Relaxed structures from a DFT study of CH3O adsorbed on Cu(111)

They can include metastable forms and reference structures, such as a clean host or a free molecule. Learned potentials proposed many of the starting structures, and made any amorphous part.

A slab (CCu64H3O), relaxed in rev-vdW-DF2 with the first 32 atoms held:
69
Lattice="10.2041 0 0 -5.102 8.837 0 0 0 22.5" pbc="T T F"
Cu 1.276 0.736 6
Cu 3.826 0.736 6
Cu 6.378 0.736 6
Cu 8.929 0.736 6
Cu 0 2.946 6
Cu 2.551 2.946 6
Cu 5.102 2.946 6
Cu 7.653 2.946 6
Cu -1.276 5.155 6
Cu 1.275 5.155 6
Cu 3.826 5.155 6
Cu 6.378 5.155 6
Cu -2.551 7.364 6
Cu 0 7.364 6
Cu 2.551 7.364 6
Cu 5.102 7.364 6
Cu 0 0 8.083
Cu 2.551 0 8.083
Cu 5.102 0 8.083
Cu 7.653 0 8.083
Cu -1.276 2.209 8.083
Cu 1.275 2.209 8.083
Cu 3.826 2.209 8.083
Cu 6.378 2.209 8.083
Cu -2.551 4.418 8.083
Cu 0 4.418 8.083
Cu 2.551 4.418 8.083
Cu 5.102 4.418 8.083
Cu -3.827 6.628 8.083
Cu -1.276 6.628 8.083
Cu 1.276 6.628 8.083
Cu 3.826 6.628 8.083
Cu 2.521 1.485 10.14
Cu 5.073 1.49 10.15
Cu 7.628 1.486 10.145
Cu 3.801 3.702 10.14
Cu 6.351 3.701 10.14
Cu 5.074 5.913 10.135
Cu -3.859 8.114 10.135
Cu -1.305 8.114 10.14
Cu 1.251 8.116 10.145
Cu 3.803 8.114 10.135
Cu -0.03 1.506 10.171
Cu -1.293 3.703 10.169
Cu 1.24 3.702 10.166
Cu -2.563 5.899 10.171
Cu -0.027 5.896 10.169
Cu 2.507 5.901 10.171
Cu 1.253 0.736 12.202
Cu 8.884 0.734 12.202
Cu 3.793 0.755 12.215
Cu 6.34 0.758 12.215
Cu 2.557 2.942 12.174
Cu 7.582 2.943 12.178
Cu 5.069 2.966 12.215
Cu 3.816 5.175 12.202
Cu 6.32 5.178 12.206
Cu -2.599 7.403 12.206
Cu -0.033 7.427 12.178
Cu 2.531 7.404 12.202
Cu 5.068 7.384 12.208
Cu -0.038 2.873 12.252
Cu -1.388 5.22 12.257
Cu 1.319 5.225 12.251
O -0.024 4.433 13.534
C -0.002 4.424 14.967
H -0.894 3.903 15.347
H 0.902 3.905 15.322
H 0.002 5.459 15.343

A slab (CCu64H3O), relaxed in rev-vdW-DF2 with the first 32 atoms held:
69
Lattice="10.2041 0 0 -5.102 8.837 0 0 0 22.5" pbc="T T F"
Cu 1.276 0.736 6
Cu 3.826 0.736 6
Cu 6.378 0.736 6
Cu 8.929 0.736 6
Cu 0 2.946 6
Cu 2.551 2.946 6
Cu 5.102 2.946 6
Cu 7.653 2.946 6
Cu -1.276 5.155 6
Cu 1.275 5.155 6
Cu 3.826 5.155 6
Cu 6.378 5.155 6
Cu -2.551 7.364 6
Cu 0 7.364 6
Cu 2.551 7.364 6
Cu 5.102 7.364 6
Cu 0 0 8.083
Cu 2.551 0 8.083
Cu 5.102 0 8.083
Cu 7.653 0 8.083
Cu -1.276 2.209 8.083
Cu 1.275 2.209 8.083
Cu 3.826 2.209 8.083
Cu 6.378 2.209 8.083
Cu -2.551 4.418 8.083
Cu 0 4.418 8.083
Cu 2.551 4.418 8.083
Cu 5.102 4.418 8.083
Cu -3.827 6.628 8.083
Cu -1.276 6.628 8.083
Cu 1.276 6.628 8.083
Cu 3.826 6.628 8.083
Cu 2.523 1.489 10.135
Cu 5.073 1.49 10.137
Cu -1.303 3.701 10.148
Cu 1.25 3.697 10.14
Cu 3.798 3.698 10.135
Cu 6.348 3.696 10.138
Cu -2.576 5.906 10.148
Cu -0.03 5.906 10.148
Cu -1.303 8.119 10.138
Cu -0.039 1.484 10.164
Cu 7.639 1.48 10.163
Cu 2.522 5.92 10.164
Cu 5.074 5.922 10.163
Cu -3.867 8.11 10.163
Cu 1.262 8.109 10.163
Cu 3.799 8.116 10.172
Cu 1.278 0.778 12.18
Cu 3.792 0.756 12.207
Cu 6.307 0.777 12.181
Cu -0.028 2.985 12.202
Cu 2.519 2.964 12.207
Cu 5.068 2.966 12.207
Cu 7.611 2.982 12.205
Cu 3.792 5.131 12.181
Cu -1.31 5.175 12.216
Cu 1.228 5.16 12.202
Cu 6.357 5.16 12.205
Cu -2.566 7.379 12.205
Cu -0.052 7.383 12.205
Cu 8.904 0.829 12.261
Cu 2.459 7.339 12.261
Cu 5.127 7.35 12.257
O 3.786 8.124 13.578
C 3.774 8.131 15.008
H 3.763 7.096 15.385
H 4.673 8.643 15.385
H 2.878 8.659 15.371
